Relaxed structures from a DFT study of MoHCp(CO) adsorbed on Mo(110)

They can include metastable forms and reference structures, such as a clean host or a free molecule. Learned potentials proposed many of the starting structures, and made any amorphous part.

A slab (C6H6Mo65O), relaxed in rev-vdW-DF2 with the first 32 atoms held:
78
Lattice="10.9074 0 0 -3.6358 10.2836 0 0 0 25" pbc="T T F"
Mo 0 0 6
Mo 2.727 0 6
Mo 5.454 0 6
Mo 8.181 0 6
Mo -0.909 2.571 6
Mo 1.818 2.571 6
Mo 4.545 2.571 6
Mo 7.272 2.571 6
Mo -1.818 5.142 6
Mo 0.909 5.142 6
Mo 3.636 5.142 6
Mo 6.363 5.142 6
Mo -2.727 7.713 6
Mo 0 7.713 6
Mo 2.727 7.713 6
Mo 5.454 7.713 6
Mo 0.909 1.285 8.226
Mo 3.636 1.285 8.226
Mo 6.363 1.285 8.226
Mo 9.089 1.285 8.226
Mo 0 3.856 8.226
Mo 2.727 3.856 8.226
Mo 5.454 3.856 8.226
Mo 8.181 3.856 8.226
Mo -0.909 6.427 8.226
Mo 1.818 6.427 8.226
Mo 4.545 6.427 8.226
Mo 7.272 6.427 8.226
Mo -1.818 8.998 8.226
Mo 0.909 8.998 8.226
Mo 3.636 8.998 8.226
Mo 6.363 8.998 8.226
Mo 4.568 2.587 10.442
Mo 7.288 2.591 10.443
Mo -0.019 7.682 10.44
Mo 8.158 7.7 10.445
Mo 5.458 0.018 10.46
Mo 8.166 0.009 10.49
Mo -0.897 2.56 10.467
Mo 1.829 2.567 10.47
Mo 0.911 5.133 10.45
Mo 3.636 5.147 10.463
Mo 6.355 5.148 10.47
Mo 9.091 5.131 10.468
Mo 2.734 7.714 10.458
Mo 5.434 7.726 10.474
Mo -3.633 10.276 10.467
Mo -0.908 10.277 10.472
Mo 0.891 8.885 12.545
Mo 9.148 1.288 12.599
Mo 0.013 3.846 12.606
Mo 5.476 3.848 12.591
Mo 8.172 3.84 12.598
Mo 2.724 3.89 12.594
Mo -0.922 6.401 12.583
Mo 1.825 6.413 12.607
Mo 7.276 6.437 12.585
Mo 4.513 6.476 12.612
Mo 6.332 9.023 12.618
Mo 0.911 1.291 12.677
Mo 6.319 1.309 12.663
Mo 3.661 1.354 12.678
Mo -1.825 8.976 12.656
Mo 3.668 9.008 12.717
C 4.904 0.098 14.113
H 2.393 1.575 14.19
O 6.219 0.03 14.388
Mo -0.651 10.133 14.697
H -1.213 7.236 15.702
H 7.662 8.996 15.956
C -1.133 8.253 16.078
C -2.208 9.177 16.223
C 0.058 8.885 16.547
H 1.052 8.446 16.562
C 1.953 0.095 16.788
H 1.386 0.996 17.009
C -0.286 10.195 17.001
H 4.04 0.648 17.404

A slab (C6H6Mo65O), relaxed in rev-vdW-DF2 with the first 32 atoms held:
78
Lattice="10.9074 0 0 -3.6358 10.2836 0 0 0 25" pbc="T T F"
Mo 0 0 6
Mo 2.727 0 6
Mo 5.454 0 6
Mo 8.181 0 6
Mo -0.909 2.571 6
Mo 1.818 2.571 6
Mo 4.545 2.571 6
Mo 7.272 2.571 6
Mo -1.818 5.142 6
Mo 0.909 5.142 6
Mo 3.636 5.142 6
Mo 6.363 5.142 6
Mo -2.727 7.713 6
Mo 0 7.713 6
Mo 2.727 7.713 6
Mo 5.454 7.713 6
Mo 0.909 1.285 8.226
Mo 3.636 1.285 8.226
Mo 6.363 1.285 8.226
Mo 9.089 1.285 8.226
Mo 0 3.856 8.226
Mo 2.727 3.856 8.226
Mo 5.454 3.856 8.226
Mo 8.181 3.856 8.226
Mo -0.909 6.427 8.226
Mo 1.818 6.427 8.226
Mo 4.545 6.427 8.226
Mo 7.272 6.427 8.226
Mo -1.818 8.998 8.226
Mo 0.909 8.998 8.226
Mo 3.636 8.998 8.226
Mo 6.363 8.998 8.226
Mo 3.655 5.172 10.441
Mo 6.385 5.154 10.445
Mo -0.933 10.268 10.441
Mo 7.255 10.263 10.443
Mo 5.443 0.005 10.47
Mo 8.168 0.011 10.467
Mo -0.894 2.562 10.49
Mo 1.813 2.554 10.46
Mo 4.544 2.578 10.472
Mo 7.268 2.578 10.467
Mo -1.798 5.128 10.474
Mo 0.902 5.141 10.458
Mo -2.719 7.707 10.47
Mo 0 7.708 10.463
Mo 2.724 7.721 10.45
Mo 5.452 7.724 10.468
Mo 2.745 3.97 12.546
Mo 9.031 1.283 12.598
Mo 8.21 3.832 12.619
Mo -0.877 6.379 12.611
Mo 1.811 6.441 12.608
Mo 7.267 6.418 12.585
Mo 4.558 6.454 12.583
Mo -1.84 9.006 12.591
Mo 0.912 8.964 12.593
Mo 3.623 9.009 12.606
Mo 6.372 9.014 12.598
Mo 3.609 1.217 12.677
Mo 0.952 1.262 12.663
Mo 6.36 1.282 12.678
Mo -0.032 3.847 12.717
Mo 5.461 3.879 12.657
C 2.365 2.469 14.114
H 4.875 0.994 14.189
O 1.05 2.54 14.388
Mo 4.282 2.721 14.698
H 5.279 5.512 15.66
H 6.931 3.422 16.107
C 4.988 4.542 16.054
C 5.864 3.445 16.308
H 2.777 4.765 16.378
C 3.673 4.154 16.452
C 5.091 2.384 16.87
C 3.74 2.824 16.968
H 5.467 1.406 17.16
H 2.9 2.243 17.339

A slab (C6H6Mo65O), relaxed in rev-vdW-DF2 with the first 32 atoms held:
78
Lattice="10.9074 0 0 -3.6358 10.2836 0 0 0 25" pbc="T T F"
Mo 0 0 6
Mo 2.727 0 6
Mo 5.454 0 6
Mo 8.181 0 6
Mo -0.909 2.571 6
Mo 1.818 2.571 6
Mo 4.545 2.571 6
Mo 7.272 2.571 6
Mo -1.818 5.142 6
Mo 0.909 5.142 6
Mo 3.636 5.142 6
Mo 6.363 5.142 6
Mo -2.727 7.713 6
Mo 0 7.713 6
Mo 2.727 7.713 6
Mo 5.454 7.713 6
Mo 0.909 1.285 8.226
Mo 3.636 1.285 8.226
Mo 6.363 1.285 8.226
Mo 9.089 1.285 8.226
Mo 0 3.856 8.226
Mo 2.727 3.856 8.226
Mo 5.454 3.856 8.226
Mo 8.181 3.856 8.226
Mo -0.909 6.427 8.226
Mo 1.818 6.427 8.226
Mo 4.545 6.427 8.226
Mo 7.272 6.427 8.226
Mo -1.818 8.998 8.226
Mo 0.909 8.998 8.226
Mo 3.636 8.998 8.226
Mo 6.363 8.998 8.226
Mo 4.527 2.554 10.443
Mo -2.696 7.722 10.449
Mo 0.015 7.725 10.444
Mo -0.001 0.003 10.46
Mo 2.726 0 10.469
Mo 1.81 2.575 10.458
Mo 7.259 2.559 10.461
Mo 9.993 2.572 10.462
Mo 3.639 5.134 10.466
Mo 6.362 5.134 10.466
Mo -1.818 5.158 10.47
Mo 0.891 5.158 10.482
Mo 2.735 7.704 10.465
Mo 5.452 7.713 10.458
Mo 1.822 10.277 10.475
Mo 4.544 10.281 10.456
Mo 0.906 1.285 12.61
Mo 3.627 1.279 12.585
Mo 6.372 1.265 12.598
Mo 9.096 1.285 12.604
Mo 0.047 3.813 12.601
Mo 5.401 3.82 12.642
Mo 2.722 3.85 12.617
Mo 1.849 6.415 12.589
Mo 7.242 6.508 12.602
Mo -1.798 8.98 12.58
Mo 0.909 8.982 12.601
Mo 3.661 8.973 12.601
Mo 6.351 9.018 12.603
Mo 8.227 3.818 12.653
Mo 4.549 6.415 12.684
Mo -0.953 6.413 12.754
H 6.616 3.302 14.078
C 8.466 5.407 14.253
Mo 6.512 5.109 14.668
O -1.31 5.826 14.739
H 4.122 6.833 15.586
C 4.939 6.245 16.005
H 4.029 4.204 16.213
H 6.586 7.756 16.214
C 4.881 4.862 16.356
C 6.231 6.739 16.358
C 6.146 4.499 16.91
C 6.977 5.657 16.912
H 6.433 3.508 17.253
H 8.009 5.704 17.25

A slab (C6H6Mo65O), relaxed in rev-vdW-DF2 with the first 32 atoms held:
78
Lattice="10.9074 0 0 -3.6358 10.2836 0 0 0 25" pbc="T T F"
Mo 0 0 6
Mo 2.727 0 6
Mo 5.454 0 6
Mo 8.181 0 6
Mo -0.909 2.571 6
Mo 1.818 2.571 6
Mo 4.545 2.571 6
Mo 7.272 2.571 6
Mo -1.818 5.142 6
Mo 0.909 5.142 6
Mo 3.636 5.142 6
Mo 6.363 5.142 6
Mo -2.727 7.713 6
Mo 0 7.713 6
Mo 2.727 7.713 6
Mo 5.454 7.713 6
Mo 0.909 1.285 8.226
Mo 3.636 1.285 8.226
Mo 6.363 1.285 8.226
Mo 9.089 1.285 8.226
Mo 0 3.856 8.226
Mo 2.727 3.856 8.226
Mo 5.454 3.856 8.226
Mo 8.181 3.856 8.226
Mo -0.909 6.427 8.226
Mo 1.818 6.427 8.226
Mo 4.545 6.427 8.226
Mo 7.272 6.427 8.226
Mo -1.818 8.998 8.226
Mo 0.909 8.998 8.226
Mo 3.636 8.998 8.226
Mo 6.363 8.998 8.226
Mo 0.007 0.028 10.441
Mo -0.895 2.593 10.443
Mo 3.631 5.117 10.445
Mo 2.705 7.683 10.441
Mo 2.732 0.002 10.463
Mo 5.453 0.006 10.459
Mo 8.195 0.01 10.46
Mo 1.826 2.566 10.47
Mo 4.564 2.556 10.474
Mo 7.285 2.56 10.49
Mo 0.897 5.14 10.468
Mo 6.354 5.142 10.467
Mo 9.075 5.149 10.467
Mo -0.009 7.712 10.45
Mo 5.446 7.711 10.472
Mo 8.173 7.722 10.47
Mo 3.536 8.94 12.548
Mo 0.894 1.305 12.591
Mo 3.692 1.272 12.611
Mo -0.013 3.843 12.598
Mo 5.489 3.835 12.619
Mo 2.734 3.864 12.584
Mo 8.164 3.913 12.599
Mo -0.923 6.436 12.606
Mo 1.797 6.405 12.582
Mo -1.784 9.007 12.594
Mo 0.894 8.999 12.607
Mo 6.361 1.319 12.718
Mo 9.126 1.254 12.662
Mo 4.526 6.412 12.659
Mo 7.274 6.433 12.678
Mo 6.42 9.048 12.676
C 4.817 9.8 14.111
H 7.065 7.936 14.182
O 7.949 0.735 14.384
Mo 5.241 7.911 14.697
H 4.036 5.236 15.728
H 2.466 7.424 15.957
C 4.348 6.21 16.098
C 3.516 7.36 16.232
H 6.516 5.898 16.581
C 5.65 6.555 16.566
C 4.302 8.415 16.783
C 5.622 7.916 16.997
H 3.959 9.425 16.993
H 6.462 8.48 17.395

A slab (C6H6Mo65O), relaxed in rev-vdW-DF2 with the first 32 atoms held:
78
Lattice="10.9074 0 0 -3.6358 10.2836 0 0 0 25" pbc="T T F"
Mo 0 0 6
Mo 2.727 0 6
Mo 5.454 0 6
Mo 8.181 0 6
Mo -0.909 2.571 6
Mo 1.818 2.571 6
Mo 4.545 2.571 6
Mo 7.272 2.571 6
Mo -1.818 5.142 6
Mo 0.909 5.142 6
Mo 3.636 5.142 6
Mo 6.363 5.142 6
Mo -2.727 7.713 6
Mo 0 7.713 6
Mo 2.727 7.713 6
Mo 5.454 7.713 6
Mo 0.909 1.285 8.226
Mo 3.636 1.285 8.226
Mo 6.363 1.285 8.226
Mo 9.089 1.285 8.226
Mo 0 3.856 8.226
Mo 2.727 3.856 8.226
Mo 5.454 3.856 8.226
Mo 8.181 3.856 8.226
Mo -0.909 6.427 8.226
Mo 1.818 6.427 8.226
Mo 4.545 6.427 8.226
Mo 7.272 6.427 8.226
Mo -1.818 8.998 8.226
Mo 0.909 8.998 8.226
Mo 3.636 8.998 8.226
Mo 6.363 8.998 8.226
Mo 5.478 0.016 10.441
Mo 8.197 0.02 10.443
Mo 0.888 5.111 10.44
Mo 9.067 5.129 10.445
Mo 1.821 2.562 10.45
Mo 4.545 2.576 10.463
Mo 7.264 2.577 10.47
Mo 10 2.559 10.468
Mo 3.642 5.143 10.459
Mo 6.342 5.155 10.474
Mo -2.724 7.705 10.467
Mo 0.001 7.705 10.472
Mo 2.731 7.73 10.46
Mo 5.439 7.722 10.49
Mo -3.624 10.272 10.467
Mo -0.898 10.279 10.47
Mo 1.796 6.314 12.548
Mo 0.922 1.275 12.606
Mo 3.633 1.321 12.594
Mo 6.386 1.278 12.591
Mo 9.081 1.269 12.598
Mo -0.014 3.829 12.582
Mo 2.733 3.842 12.607
Mo 5.422 3.905 12.611
Mo 8.185 3.866 12.584
Mo 7.24 6.453 12.619
Mo 6.422 9.001 12.599
Mo -0.917 6.404 12.659
Mo 4.577 6.437 12.718
Mo -1.814 9.002 12.678
Mo 3.593 9.022 12.662
Mo 0.937 9.069 12.677
C 2.18 7.808 14.11
H -0.327 9.306 14.182
O 3.497 7.739 14.384
Mo 0.258 7.578 14.697
H -1.848 5.534 15.726
H 0.744 4.804 15.959
C -1.04 6.159 16.096
C 0.325 5.769 16.233
C -1.159 7.502 16.563
H -2.073 8.092 16.576
C 1.047 6.868 16.785
H 2.114 6.889 16.997
C 0.129 7.939 16.997
H 0.372 8.921 17.394
